Relaxed structures: amorphous B63Al37 oxynitride with 24% N

A learned potential made each cell by melting and quenching, and DFT then relaxed it at 0 K.

A cell of the glass, with its volume free (Al16B28N14O45), relaxed in r2SCAN+rVV10:
103
Lattice="10.3854 0 0 0 10.3854 0 0 0 10.3854" pbc="T T T"
O 9.194 3.284 0.132
O 0.269 9.848 0.082
O 7.259 1.909 0.336
B 0.886 5.251 0.386
O 2.196 2.737 0.615
B 6.865 8.849 0.582
O 2.863 0.311 0.729
O 4.798 6.248 0.702
O 3.164 8.307 0.774
O 1.479 6.454 0.85
N 9.613 7.437 0.966
N 5.9 9.781 0.973
O 7.101 7.551 1.052
B 10.372 0.039 1.278
O 6.084 4.219 1.322
B 9.448 3.793 1.41
O 0.171 4.639 1.364
B 8.381 7.024 1.4
Al 3.221 6.402 1.505
B 3.365 9.524 1.468
B 2.075 1.448 1.565
B 0.443 7.094 1.665
O 0.801 0.996 1.835
B 2.789 3.395 1.895
O 3.07 4.657 1.887
Al 6.141 6.033 1.894
O 9.219 10.053 1.93
O 8.043 5.922 2.137
Al 6.851 3.096 2.514
N 2.807 2.2 2.628
N 8.658 3.701 2.571
N 3.789 9.725 2.766
Al 5.602 10.24 2.814
O 0.759 7.222 2.928
O 6.095 1.582 3.127
B 8.603 5.027 3.219
O 3.218 6.902 3.209
O 7.385 9.509 3.334
B 8.815 9.899 3.265
N 5.621 6.342 3.565
B 2.793 9.774 3.847
B 1.922 7.327 3.874
O 9.001 0.851 3.981
B 3.11 1.759 3.972
B 4.388 6.801 4.065
O 9.49 8.907 4.096
O 6.43 3.83 4.159
N 2.008 8.721 4.33
O 2.479 0.618 4.403
N 8.56 5.658 4.47
B 6.855 9.037 4.553
O 5.586 9.594 4.683
O 4.011 2.346 4.767
Al 6.707 5.475 4.805
B 8.255 1.256 4.922
Al 5.737 2.375 4.866
O 1.655 6.346 4.921
Al 8.844 7.404 4.975
Al 0.522 9.261 5.125
O 4.245 7.187 5.35
N 7.236 8.08 5.518
N 7.352 1.619 5.798
B 0.998 6.559 6.039
Al 5.418 8.269 5.995
O 0.245 0.193 6.213
N 10.372 7.666 6.203
O 6.215 5.236 6.626
O 3.897 0.102 6.887
N 5.313 2.975 6.929
B 4.984 4.372 6.965
O 1.18 5.762 7.164
O 3.848 4.982 7.25
B 10.172 0.155 7.444
Al 6.844 2.094 7.446
Al 4.314 1.583 7.644
B 10.039 8.007 7.559
O 4.963 8.508 7.64
O 10.198 3.573 7.668
B 7.033 5.267 7.85
O 8.344 5.469 7.772
B 4.025 9.467 7.782
O 9.776 9.309 8.029
B 9.586 2.52 8.082
Al 10.073 5.3 8.141
O 9.965 1.229 8.246
Al 2.587 5.52 8.328
O 5.965 0.973 8.493
O 8.154 2.614 8.574
O 9.964 7.198 8.654
O 6.337 4.952 8.977
N 3.229 9.489 9.034
N 3.202 1.661 9.099
O 2.965 7.019 9.146
O 1.043 4.972 9.452
O 3.641 4.048 9.636
B 3.014 0.36 9.68
B 3.111 8.221 9.714
B 3.015 2.824 9.86
Al 9.522 8.642 9.881
O 7.771 9.287 9.934
Al 6.598 0.412 10.029
B 8.145 2.614 10.016
Al 5.181 4.732 10.243

A cell of the glass, with its volume free (Al16B26N14O42), relaxed in r2SCAN+rVV10:
98
Lattice="9.9449 0 0 0 9.9449 0 0 0 9.9449" pbc="T T T"
B 2.795 7.614 0.131
O 5.218 3.963 0.327
O 7.58 4.579 0.252
Al 3.422 4.1 0.466
N 6.92 7.061 0.456
N 1.64 8.544 0.481
O 6.618 9.508 0.475
B 2.428 9.84 0.54
B 7.353 8.417 0.609
Al 8.556 6.231 0.669
Al 6.481 1.264 0.824
O 1.992 5.139 0.877
N 8.819 8.315 0.916
B 6.29 4.432 0.972
O 3.698 7.359 1.114
O 2.803 0.455 1.694
O 7.815 2.268 1.693
B 1.197 5.243 1.931
O 9.792 5.666 1.906
B 1.322 8.559 1.94
B 9.026 9.2 1.996
O 5.463 1.327 2.349
O 6.235 4.708 2.274
O 3.239 3.373 2.417
O 0.374 9.487 2.405
B 3.408 7.537 2.495
B 8.258 3.049 2.599
O 7.996 9.774 2.697
N 2.033 7.803 2.847
Al 3.036 1.65 2.932
O 1.675 4.964 3.229
B 2.978 4.432 3.305
O 4.339 7.439 3.434
N 8.747 3.8 3.563
B 5.553 1.232 3.686
Al 9.25 5.641 3.681
O 7.519 6.184 3.846
B 7.961 0.448 3.918
O 1.568 1.381 3.885
Al 5.841 5.131 3.874
O 9.919 7.291 4.035
O 3.956 4.938 4.115
B 0.73 0.364 4.179
B 1.407 7.76 4.213
O 4.27 1.579 4.296
N 6.7 0.871 4.515
N 9.219 0.475 4.691
B 6.909 7.078 4.731
O 1.142 9.106 4.835
O 6.425 3.884 5.071
Al 4.002 6.883 5.131
O 7.398 8.261 5.054
O 5.749 6.453 5.182
O 2.127 7.019 5.194
Al 9.152 8.471 5.189
Al 8.26 3.856 5.355
O 9.393 5.254 5.563
B 6.657 0.543 5.98
Al 3.742 1.909 5.992
O 9.259 2.599 6.015
B 9.134 1.149 6.058
B 6.135 3.734 6.436
B 9.832 6.23 6.426
O 3.927 8.273 6.37
O 2.336 3.176 6.456
O 9.323 7.441 6.604
B 4.126 9.599 6.624
N 5.382 0.427 6.693
N 2.947 0.482 6.75
N 7.895 0.654 6.753
O 3.572 5.948 6.771
O 0.581 1.039 6.944
N 4.94 3.118 6.942
Al 2.305 7.383 7.012
B 1.628 0.085 7.098
Al 0.702 2.885 7.102
O 7.293 4.008 7.14
Al 3.487 4.244 7.211
O 0.991 5.908 7.309
O 1.292 8.779 7.646
Al 5.691 1.696 8.052
B 8.094 0.726 8.241
B 4.011 6.167 8.323
N 9.837 3.999 8.395
B 0.245 5.365 8.44
N 5.367 6.48 8.387
Al 8.043 3.553 8.775
O 3.447 4.918 8.798
O 2.987 7.226 8.775
O 9.011 9.873 8.802
N 7.338 1.809 8.941
O 9.701 6.444 9.213
Al 0.031 8.471 9.202
O 2.823 0.349 9.3
B 6.06 6.784 9.411
O 4.884 1.432 9.595
B 3.512 1.533 9.557
O 2.794 2.636 9.68

A cell of the glass, with its volume free (Al16B28N14O45), relaxed in r2SCAN+rVV10:
103
Lattice="10.3259 0 0 0 10.3259 0 0 0 10.3259" pbc="T T T"
O 5.435 3.242 0.17
O 9.255 5.507 0.319
O 2.442 8.851 0.306
B 9.586 0.379 0.4
O 2.703 2.99 0.432
O 0.37 3.619 0.51
O 4.486 0.676 0.55
O 9.042 1.527 0.684
O 0.491 10.299 0.92
O 6.952 9.186 1.206
B 9.203 6.304 1.394
O 8.096 7.119 1.408
B 7.926 8.425 1.741
Al 9.837 2.686 1.874
Al 2.65 8.486 2.029
Al 3.921 0.723 2.181
B 0.924 0.269 2.327
O 2.122 1.114 2.257
Al 2.499 3.026 2.269
O 8.391 3.526 2.336
O 10.203 6.429 2.361
O 8.826 9.058 2.583
B 7.233 2.903 2.682
N 3.737 4.463 2.729
B 3.717 5.787 2.681
N 3.599 7.083 2.714
O 7.098 1.55 2.794
O 4.196 2.276 2.856
B 4.83 3.521 2.854
O 0.931 3.683 2.883
O 1.141 9.124 2.856
O 3.801 9.535 2.909
O 6.141 3.749 2.984
N 10.138 1.036 3.052
Al 8.313 0.385 3.204
Al 10.151 7.93 3.452
Al 0.53 5.174 3.852
Al 4.362 8.254 4.002
O 6.048 8.709 4.028
B 0.037 1.66 4.324
O 1.212 6.821 4.385
O 9.207 5.042 4.526
O 8.821 7.392 4.517
B 8.369 6.153 4.712
O 7.834 10.157 4.844
O 9.148 2.138 4.866
N 1.346 1.775 5.003
O 7.061 5.844 5.114
B 6.822 9.159 5.052
B 1.808 3.053 5.488
O 0.882 4.112 5.476
B 1.878 7.398 5.512
N 3.132 8.12 5.469
B 1.643 0.538 5.691
Al 9.432 3.692 5.845
O 3.067 3.263 5.916
O 0.477 10.137 5.97
O 2.874 0.141 6.125
B 6.934 4.941 6.123
Al 8.422 0.921 6.279
O 6.538 8.781 6.298
B 3.269 9.187 6.494
O 5.627 4.633 6.608
O 1.111 7.343 6.677
O 6.844 1.522 6.762
N 8.064 4.447 6.829
Al 4.333 3.446 6.989
O 9.668 2.289 7.107
B 0.054 10.056 7.346
N 8.969 9.971 7.51
Al 5.855 8.685 7.817
N 3.907 8.917 7.796
B 6.36 1.883 7.947
O 4.96 2.183 8.043
B 1.402 7.21 8.018
B 3.893 7.452 8.033
O 5.226 6.967 8.086
B 8.139 4.325 8.249
B 10.158 2.803 8.283
N 2.769 6.653 8.288
O 3.955 4.527 8.447
Al 5.592 5.298 8.358
N 1.056 10.205 8.351
B 1.698 1.103 8.693
B 2.794 5.289 8.736
B 8.356 9.674 8.748
N 1.109 2.413 8.837
N 9.408 3.912 8.838
O 0.564 7.55 9.003
N 7.002 9.349 9.034
O 3.015 0.968 9.092
O 7.057 2.133 9.099
N 7.001 4.557 9.141
O 1.772 4.74 9.372
B 6.535 3.318 9.718
Al 3.754 9.712 9.713
Al 0.811 9.093 9.797
Al 4.152 2.166 9.923
B 1.574 3.384 9.918
O 9.233 9.623 9.905
B 9.781 4.405 10.103
O 5.071 8.616 10.179
B 6.355 9.054 10.287

A cell of the glass, with its volume free (Al16B28N14O45), relaxed in r2SCAN+rVV10:
103
Lattice="10.456 0 0 0 10.456 0 0 0 10.456" pbc="T T T"
B 6.468 0.09 0.14
O 1.751 4.172 0.063
O 3.968 9.766 0.099
N 1.296 7.015 0.193
O 8.205 2.321 0.265
B 4.268 2.894 0.288
Al 1.616 2.549 0.437
O 6.839 9.296 0.421
Al 8.348 8.603 0.916
O 3.354 2.048 0.969
O 4.895 3.861 0.998
O 6.305 1.087 1.12
B 7.435 1.888 1.322
Al 3.537 0.329 1.354
B 1.555 7.551 1.527
N 0.455 2.074 1.739
B 4.504 4.685 2.045
O 9.229 4.837 2.027
O 4.933 5.955 2.03
N 7.96 7.046 1.966
O 8.84 9.874 2.007
O 1.955 0.07 2.058
O 2.773 7.892 2.175
O 0.508 8.088 2.212
B 0.81 0.885 2.333
N 7.905 2.243 2.58
Al 9.572 3.163 2.555
B 8.866 5.986 2.605
B 6.947 7.617 2.594
O 4.477 10.334 2.819
Al 4.291 7.301 2.88
N 5.883 8.362 2.986
O 3.643 4.345 3.084
B 5.76 9.762 3.14
Al 1.551 9.113 3.199
B 9.409 9.914 3.193
O 0.189 0.126 3.38
B 4.935 1.075 3.654
B 7.454 1.621 3.742
N 6.321 0.473 3.852
B 3.436 3.229 3.934
O 9.163 6.331 3.902
N 4.216 2.119 3.952
O 1.077 6.074 4.11
O 9.955 3.111 4.281
O 8.93 9.309 4.317
B 10.305 6.287 4.635
N 3.81 7.09 4.69
O 2.399 3.583 4.806
N 2.111 8.987 4.91
N 7.92 1.895 5.043
Al 2.465 5.479 4.985
B 8.93 2.959 5.162
B 3.414 8.452 5.218
Al 6.924 0.52 5.642
B 4.75 6.346 5.605
B 9.237 9.599 5.64
O 4.387 9.132 5.914
B 1.444 9.817 5.901
O 6.016 6.551 5.981
O 10.101 6.566 6.012
O 8.716 3.922 6.097
O 3.981 5.287 6.096
O 0.03 9.743 6.137
Al 1.494 3.253 6.322
O 8.081 9.825 6.374
O 1.379 5.051 6.483
O 2.097 0.186 6.728
B 0.299 5.822 6.941
N 5.729 0.462 6.983
B 4.682 9.9 7.036
O 0.357 2.233 7.064
O 5.706 3.442 7.082
Al 7.392 3.894 7.149
O 2.964 3.102 7.434
Al 6.648 6.707 7.63
Al 4.3 4.398 7.665
Al 1.012 0.887 7.932
O 7.915 5.461 7.976
Al 7.238 9.874 8.108
O 6.796 8.247 8.22
O 4.059 9.562 8.208
Al 5.785 1.915 8.256
N 10.454 5.717 8.354
O 7.492 2.69 8.486
O 5.283 5.844 8.464
B 9.173 5.152 8.619
B 3.08 2.497 8.671
O 3.071 5.629 8.692
O 8.733 10.388 8.849
B 4.142 6.458 8.97
O 0.598 10.09 9.06
O 2.018 1.803 9.22
O 6.274 0.493 9.318
N 4.367 2.774 9.292
B 9.788 9.679 9.258
B 4.061 9.007 9.446
O 9.103 4.093 9.502
Al 1.473 5.514 9.536
B 8.264 3.016 9.582
O 4.08 7.634 9.6
N 9.569 8.407 10.02
B 0.197 7.691 10.27

A cell of the glass, with its volume free (Al17B27N14O45), relaxed in r2SCAN+rVV10:
103
Lattice="10.3928 0 0 0 10.3928 0 0 0 10.3928" pbc="T T T"
B 7.159 8.262 0.015
N 5.927 8.975 0.144
B 2.319 2.735 0.236
Al 7.645 5.154 0.311
O 8.339 9.006 0.41
B 0.408 0.108 0.725
O 2.901 1.638 0.663
Al 0.639 5.046 0.667
B 8.335 0.201 0.803
Al 3.245 10.354 0.872
O 1.697 3.588 1.189
O 1.822 6.142 1.248
B 5.868 10.042 1.202
O 9.371 4.973 1.292
O 10.216 7.841 1.383
O 1.56 9.946 1.365
O 4.713 3.992 1.475
B 8.967 8.322 1.547
N 7.088 0.316 1.597
N 9.655 0.26 1.574
O 4.687 10.331 1.805
O 7.033 4.767 2.077
Al 3.1 3.764 2.34
B 2.535 6.467 2.346
Al 1.11 8.509 2.334
B 5.766 4.267 2.376
B 7.198 1.178 2.689
O 8.274 8.207 2.703
B 9.68 0.915 2.796
O 2.572 7.72 2.811
Al 8.714 4.98 2.945
O 3.191 5.416 3.019
O 6.289 2.066 3.075
O 8.451 1.217 3.435
O 0.339 1.354 3.531
O 3.066 2.549 3.485
O 5.465 4.275 3.783
O 0.371 8.964 3.906
O 9.207 3.743 4.078
O 9.42 6.184 4.109
Al 9.211 7.97 4.173
O 5.134 7.022 4.285
Al 4.318 5.561 4.411
B 3.458 1.769 4.483
Al 5.962 2.702 4.616
Al 1.01 0.103 4.655
O 2.724 0.628 4.839
Al 9.234 2.129 4.975
O 1.495 4.841 5.05
O 4.541 2.008 5.289
Al 10.156 4.855 5.26
B 5.669 7.678 5.331
O 7.412 2.293 5.635
O 8.686 8.674 5.696
O 5.013 8.783 5.842
O 3.704 5.013 5.917
O 6.81 7.233 5.928
N 10.268 0.705 5.962
B 2.373 4.771 6.086
O 10.024 3.298 6.358
O 2.185 9.212 6.421
Al 3.175 0.224 6.601
B 7.645 8.087 6.739
Al 9.782 9.545 6.84
O 10.038 5.689 6.858
B 5.572 9.502 6.878
B 7.139 2.488 7.026
Al 0.577 1.92 7.153
B 1.768 8.146 7.162
O 7.025 3.79 7.347
O 1.89 4.394 7.344
B 9.808 6.993 7.309
N 0.366 8.033 7.285
N 6.926 9.323 7.286
N 4.747 0.091 7.478
N 2.335 1.598 7.482
B 7.536 0.099 7.808
O 2.643 7.244 7.754
N 8.469 7.319 7.757
N 6.824 1.379 7.88
B 5.381 1.234 7.977
O 8.909 0.057 8.133
Al 9.946 4.282 8.068
B 3.142 2.28 8.352
O 4.576 2.301 8.478
O 9.976 2.342 8.613
B 7.185 4.295 8.648
B 3.578 6.78 8.593
B 2.18 4.582 8.722
N 8.463 5.004 8.935
B 8.105 6.522 8.882
O 3.422 5.429 9.03
O 4.684 7.405 9.082
B 9.516 1.097 9.286
O 0.845 4.922 9.309
N 2.713 3.29 9.369
Al 4.58 3.975 9.719
N 6.316 4.248 9.726
O 0.338 0.403 9.805
B 4.693 8.561 9.861
O 3.53 9.234 9.99
O 8.43 1.149 10.145
N 7.46 6.906 10.097

A cell of the glass, with its volume free (Al16B28N14O45), relaxed in r2SCAN+rVV10:
103
Lattice="10.6431 0 0 0 10.6431 0 0 0 10.6431" pbc="T T T"
B 8.785 5.604 0.079
B 9.989 1.078 0.522
O 2.734 1.994 0.519
O 9.232 4.399 0.545
Al 9.623 8.472 0.562
O 9.092 6.734 0.906
B 5.614 10.437 0.861
B 8.561 3.294 1.007
O 3.504 4.667 1.14
O 0.262 0.277 1.167
O 5.279 9.139 1.154
N 9.42 2.139 1.33
O 7.231 3.391 1.311
O 3.649 7.506 1.449
Al 1.9 0.558 1.527
O 8.599 9.487 1.495
O 6.129 0.605 1.836
Al 2.912 3.146 1.943
B 4.404 8.459 2.001
Al 3.683 5.994 2.306
O 3.077 10.215 2.3
Al 6.445 2.32 2.433
O 0.024 8.005 2.448
O 1.651 6.245 2.492
Al 7.725 10.515 2.48
O 5.645 5.987 2.598
O 4.574 2.816 2.693
Al 9.344 6.796 2.715
B 9.324 1.902 2.803
O 1.983 1.728 2.876
N 1.468 3.906 2.901
B 0.817 5.143 2.913
B 1.227 7.534 2.932
B 6.643 6.58 3.081
N 7.995 1.54 3.226
B 0.998 2.617 3.289
O 10.196 5.423 3.31
N 4.368 8.652 3.499
B 3.695 10.013 3.462
N 7.748 7.192 3.567
N 10.371 2.077 3.793
O 7.037 9.603 3.797
O 1.967 8.144 3.893
B 4.802 2.946 4.063
O 3.614 6.334 4.103
O 6.09 2.58 4.336
B 3.321 7.778 4.261
B 7.652 8.443 4.505
O 4.092 0.082 4.551
Al 5.535 9.614 4.75
O 3.978 3.577 4.915
Al 7.461 1.475 5.029
B 9.974 1.699 5.155
O 8.817 8.778 5.227
N 9.084 0.601 5.39
O 6.445 8.211 5.477
O 1.894 2.811 5.787
B 2.915 3.733 5.785
Al 4.021 6.077 5.829
O 3.56 7.907 5.804
O 6.274 0.377 5.868
B 9.218 9.933 5.866
N 10.171 2.643 6.29
O 5.668 6.108 6.297
B 6.59 7.09 6.36
O 7.71 2.618 6.61
B 0.83 3.126 6.633
N 2.94 4.875 6.642
B 5.511 0.695 6.955
B 9.032 3.13 6.984
O 7.631 7.115 7.186
Al 3.422 8.979 7.174
B 0.615 9.692 7.216
N 9.937 9.732 7.19
O 4.808 10.198 7.438
B 6.642 2.894 7.537
N 5.521 1.97 7.641
N 1.856 9.669 7.629
O 1.056 3.849 7.754
O 9.074 4.101 7.928
B 2.131 4.726 7.855
O 6.79 3.952 8.36
B 7.985 4.622 8.602
B 4.491 2.33 8.673
O 3.482 1.377 8.865
Al 7.634 7.381 8.887
N 3.668 8.343 8.98
Al 9.684 9.882 9.043
O 2.382 5.281 9.053
O 5.996 8.115 9.121
Al 5.063 9.625 9.146
B 4.754 7.396 9.348
O 4.479 3.435 9.375
N 8.101 5.737 9.51
Al 1.998 9.105 9.456
O 8.571 8.663 9.611
O 4.85 6.182 9.799
O 9.626 0.773 9.853
Al 3.762 4.863 10.021
O 0.341 8.836 9.992
B 2.923 1.163 10.08
O 5.549 0.216 10.222
O 2.479 10.534 10.394
